Relaxed structures from a DFT study of CHOH adsorbed on Al/Rh-terminated RhAl(110)

They can include metastable forms and reference structures, such as a clean host or a free molecule. Learned potentials proposed many of the starting structures, and made any amorphous part.

A slab (Al32CH2ORh32), relaxed in rev-vdW-DF2 with the first 32 atoms held:
68
Lattice="10.3569 0 0 -3.4523 9.7646 0 0 0 22.5" pbc="T T F"
Rh 0.863 1.221 6
Al 3.452 1.221 6
Rh 6.042 1.221 6
Al 8.631 1.221 6
Al 0 3.662 6
Rh 2.589 3.662 6
Al 5.178 3.662 6
Rh 7.768 3.662 6
Rh -0.863 6.103 6
Al 1.726 6.103 6
Rh 4.315 6.103 6
Al 6.905 6.103 6
Al -1.726 8.544 6
Rh 0.863 8.544 6
Al 3.452 8.544 6
Rh 6.042 8.544 6
Al 0 0 8.114
Rh 2.589 0 8.114
Al 5.178 0 8.114
Rh 7.768 0 8.114
Rh -0.863 2.441 8.114
Al 1.726 2.441 8.114
Rh 4.315 2.441 8.114
Al 6.905 2.441 8.114
Al -1.726 4.882 8.114
Rh 0.863 4.882 8.114
Al 3.452 4.882 8.114
Rh 6.042 4.882 8.114
Rh -2.589 7.324 8.114
Al 0 7.324 8.114
Rh 2.589 7.324 8.114
Al 5.179 7.324 8.114
Rh 0.861 1.22 10.184
Rh 6.001 1.25 10.206
Al 8.626 1.219 10.244
Rh 2.63 3.634 10.206
Al 0.004 3.664 10.244
Rh 7.767 3.664 10.186
Rh -0.865 6.105 10.183
Al 1.726 6.098 10.244
Rh 4.317 6.103 10.186
Al -1.73 8.539 10.245
Rh 0.863 8.541 10.184
Al 3.453 8.549 10.244
Rh 6.044 8.543 10.183
Al 3.442 1.206 10.271
Al 5.189 3.677 10.265
Al 6.908 6.107 10.25
Rh 7.766 0.003 12.238
Rh 9.489 2.443 12.249
Rh 0.866 4.882 12.238
Rh 2.592 7.32 12.249
Rh 6.05 4.895 12.261
Rh -2.585 7.329 12.257
Rh -0.876 9.747 12.266
Al 1.694 2.439 12.402
Al 6.923 2.439 12.418
Al -1.715 4.892 12.443
Al 3.444 4.899 12.418
Al 5.184 7.338 12.444
Al 1.734 9.734 12.403
Rh 4.311 2.435 12.455
Al -0.001 7.319 12.462
Al 6.9 9.762 12.462
C 4.269 2.374 14.4
H 3.181 0.842 14.594
H 4.782 3.096 15.056
O 3.652 1.504 15.175

A slab (Al32CH2ORh32), relaxed in rev-vdW-DF2 with the first 32 atoms held:
68
Lattice="10.3569 0 0 -3.4523 9.7646 0 0 0 22.5" pbc="T T F"
Rh 0.863 1.221 6
Al 3.452 1.221 6
Rh 6.042 1.221 6
Al 8.631 1.221 6
Al 0 3.662 6
Rh 2.589 3.662 6
Al 5.178 3.662 6
Rh 7.768 3.662 6
Rh -0.863 6.103 6
Al 1.726 6.103 6
Rh 4.315 6.103 6
Al 6.905 6.103 6
Al -1.726 8.544 6
Rh 0.863 8.544 6
Al 3.452 8.544 6
Rh 6.042 8.544 6
Al 0 0 8.114
Rh 2.589 0 8.114
Al 5.178 0 8.114
Rh 7.768 0 8.114
Rh -0.863 2.441 8.114
Al 1.726 2.441 8.114
Rh 4.315 2.441 8.114
Al 6.905 2.441 8.114
Al -1.726 4.882 8.114
Rh 0.863 4.882 8.114
Al 3.452 4.882 8.114
Rh 6.042 4.882 8.114
Rh -2.589 7.324 8.114
Al 0 7.324 8.114
Rh 2.589 7.324 8.114
Al 5.179 7.324 8.114
Rh 0.855 1.228 10.186
Al 3.449 1.22 10.23
Rh 6.053 1.212 10.181
Al 0.001 3.659 10.247
Rh 2.583 3.676 10.21
Al 5.186 3.657 10.245
Rh 7.779 3.653 10.183
Rh -0.858 6.086 10.185
Rh 4.299 6.104 10.21
Al 6.904 6.105 10.231
Al -1.733 8.548 10.242
Rh 0.878 8.546 10.185
Al 3.456 8.544 10.243
Rh 6.032 8.549 10.186
Al 8.631 1.22 10.259
Al 1.724 6.108 10.268
Rh 2.574 0.03 12.242
Rh 4.327 2.392 12.227
Rh 6.085 4.889 12.232
Rh 7.737 7.325 12.243
Rh -0.844 2.474 12.262
Rh 4.286 9.732 12.261
Al 10.349 0.002 12.421
Al 6.906 2.44 12.402
Rh 0.896 4.996 12.371
Rh 2.502 7.263 12.378
Al 5.148 7.312 12.443
Al -0.092 7.39 12.372
Al 1.725 2.482 12.452
Al 3.574 4.786 12.534
Al -1.694 4.906 12.482
Al 1.714 9.725 12.482
C 1.948 5.931 13.904
O 3.076 5.073 14.414
H 1.442 6.318 14.798
H 3.686 5.608 14.967

A slab (Al32CH2ORh32), relaxed in rev-vdW-DF2 with the first 32 atoms held:
68
Lattice="10.3569 0 0 -3.4523 9.7646 0 0 0 22.5" pbc="T T F"
Rh 0.863 1.221 6
Al 3.452 1.221 6
Rh 6.042 1.221 6
Al 8.631 1.221 6
Al 0 3.662 6
Rh 2.589 3.662 6
Al 5.178 3.662 6
Rh 7.768 3.662 6
Rh -0.863 6.103 6
Al 1.726 6.103 6
Rh 4.315 6.103 6
Al 6.905 6.103 6
Al -1.726 8.544 6
Rh 0.863 8.544 6
Al 3.452 8.544 6
Rh 6.042 8.544 6
Al 0 0 8.114
Rh 2.589 0 8.114
Al 5.178 0 8.114
Rh 7.768 0 8.114
Rh -0.863 2.441 8.114
Al 1.726 2.441 8.114
Rh 4.315 2.441 8.114
Al 6.905 2.441 8.114
Al -1.726 4.882 8.114
Rh 0.863 4.882 8.114
Al 3.452 4.882 8.114
Rh 6.042 4.882 8.114
Rh -2.589 7.324 8.114
Al 0 7.324 8.114
Rh 2.589 7.324 8.114
Al 5.179 7.324 8.114
Rh 0.827 1.246 10.193
Al 3.448 1.217 10.249
Rh 6.04 1.221 10.188
Rh 7.811 3.631 10.211
Rh 2.591 3.665 10.182
Al 5.185 3.663 10.246
Rh -0.864 6.105 10.188
Rh 4.314 6.104 10.184
Al 6.906 6.096 10.246
Al -1.724 8.549 10.25
Rh 0.86 8.546 10.19
Rh 6.039 8.542 10.182
Al 8.621 1.21 10.262
Al 0.007 3.675 10.262
Al 1.726 6.106 10.252
Al 3.449 8.543 10.252
Rh 6.046 4.879 12.244
Rh 2.569 0.015 12.261
Rh 7.763 0.003 12.26
Rh 4.318 2.444 12.254
Rh 0.859 4.886 12.26
Rh 2.586 7.326 12.257
Rh 7.766 7.32 12.254
Al 6.884 2.445 12.422
Al 1.758 2.452 12.37
Al 3.462 4.891 12.442
Al 8.621 4.9 12.422
Al 5.174 7.312 12.442
Al 6.905 9.731 12.37
Rh -0.859 2.438 12.516
Al -0.003 7.342 12.45
Al 1.707 9.762 12.45
C -0.688 2.317 14.448
H 0.865 1.219 14.693
H 8.953 2.822 15.117
O 0.18 1.703 15.232

A slab (Al32CH2ORh32), relaxed in rev-vdW-DF2 with the first 32 atoms held:
68
Lattice="10.3569 0 0 -3.4523 9.7646 0 0 0 22.5" pbc="T T F"
Rh 0.863 1.221 6
Al 3.452 1.221 6
Rh 6.042 1.221 6
Al 8.631 1.221 6
Al 0 3.662 6
Rh 2.589 3.662 6
Al 5.178 3.662 6
Rh 7.768 3.662 6
Rh -0.863 6.103 6
Al 1.726 6.103 6
Rh 4.315 6.103 6
Al 6.905 6.103 6
Al -1.726 8.544 6
Rh 0.863 8.544 6
Al 3.452 8.544 6
Rh 6.042 8.544 6
Al 0 0 8.114
Rh 2.589 0 8.114
Al 5.178 0 8.114
Rh 7.768 0 8.114
Rh -0.863 2.441 8.114
Al 1.726 2.441 8.114
Rh 4.315 2.441 8.114
Al 6.905 2.441 8.114
Al -1.726 4.882 8.114
Rh 0.863 4.882 8.114
Al 3.452 4.882 8.114
Rh 6.042 4.882 8.114
Rh -2.589 7.324 8.114
Al 0 7.324 8.114
Rh 2.589 7.324 8.114
Al 5.179 7.324 8.114
Rh 0.868 1.223 10.193
Rh 6.037 1.223 10.176
Al 8.631 1.215 10.234
Rh 2.597 3.65 10.247
Al 0.006 3.664 10.234
Rh 7.774 3.658 10.176
Rh -0.88 6.118 10.17
Al 1.731 6.103 10.236
Rh 4.309 6.088 10.212
Al 6.902 6.106 10.24
Al -1.731 8.548 10.238
Rh 0.864 8.546 10.181
Al 3.457 8.545 10.239
Rh 6.042 8.543 10.184
Al 3.458 1.221 10.253
Al 5.176 3.66 10.261
Rh -0.86 2.438 12.232
Rh 0.808 4.934 12.207
Rh 6.089 4.885 12.234
Rh 2.581 7.348 12.242
Rh -0.871 9.757 12.237
Rh 4.324 9.762 12.244
Rh 4.398 2.404 12.305
Rh -2.592 7.333 12.25
Al 5.192 0.008 12.437
Al 10.351 0 12.436
Al 6.938 2.425 12.418
Al -1.727 4.891 12.43
Al -0.012 7.338 12.422
Al 5.179 7.325 12.43
Al 1.708 2.43 12.524
Al 3.43 4.955 12.554
C 3.59 3.467 13.911
O 2.243 2.857 14.341
H 4.208 3.465 14.816
H 1.705 3.552 14.773

A slab (Al32CH2ORh32), relaxed in rev-vdW-DF2 with the first 32 atoms held:
68
Lattice="10.3569 0 0 -3.4523 9.7646 0 0 0 22.5" pbc="T T F"
Rh 0.863 1.221 6
Al 3.452 1.221 6
Rh 6.042 1.221 6
Al 8.631 1.221 6
Al 0 3.662 6
Rh 2.589 3.662 6
Al 5.178 3.662 6
Rh 7.768 3.662 6
Rh -0.863 6.103 6
Al 1.726 6.103 6
Rh 4.315 6.103 6
Al 6.905 6.103 6
Al -1.726 8.544 6
Rh 0.863 8.544 6
Al 3.452 8.544 6
Rh 6.042 8.544 6
Al 0 0 8.114
Rh 2.589 0 8.114
Al 5.178 0 8.114
Rh 7.768 0 8.114
Rh -0.863 2.441 8.114
Al 1.726 2.441 8.114
Rh 4.315 2.441 8.114
Al 6.905 2.441 8.114
Al -1.726 4.882 8.114
Rh 0.863 4.882 8.114
Al 3.452 4.882 8.114
Rh 6.042 4.882 8.114
Rh -2.589 7.324 8.114
Al 0 7.324 8.114
Rh 2.589 7.324 8.114
Al 5.179 7.324 8.114
Rh 0.875 1.212 10.188
Rh 6.031 1.226 10.186
Al 8.616 1.231 10.236
Al 0 3.66 10.24
Rh 2.594 3.652 10.19
Rh 7.759 3.67 10.186
Rh -0.882 6.103 10.191
Al 1.737 6.095 10.244
Rh 4.326 6.102 10.189
Al 3.454 8.544 10.24
Rh 6.053 8.535 10.188
Rh 0.857 8.562 10.191
Al 3.448 1.22 10.263
Al 5.177 3.663 10.259
Al 6.904 6.107 10.263
Al -1.718 8.538 10.271
Rh 7.75 -0.001 12.239
Rh -0.868 2.458 12.239
Rh 0.876 4.85 12.247
Rh 2.624 7.322 12.247
Al 10.274 0.058 12.328
Rh 4.3 2.414 12.268
Rh 6.062 4.906 12.268
Al 0.09 7.26 12.33
Al 6.905 2.441 12.425
Al 3.457 4.879 12.424
Rh -2.51 7.399 12.388
Rh -0.908 9.665 12.388
Al 1.723 2.4 12.478
Al -1.72 4.899 12.473
Al 5.216 7.34 12.478
Al 1.713 9.753 12.473
C -2.122 8.826 13.965
H -2.975 9.428 14.378
H -0.743 7.85 14.897
O -1.522 8.4 15.117
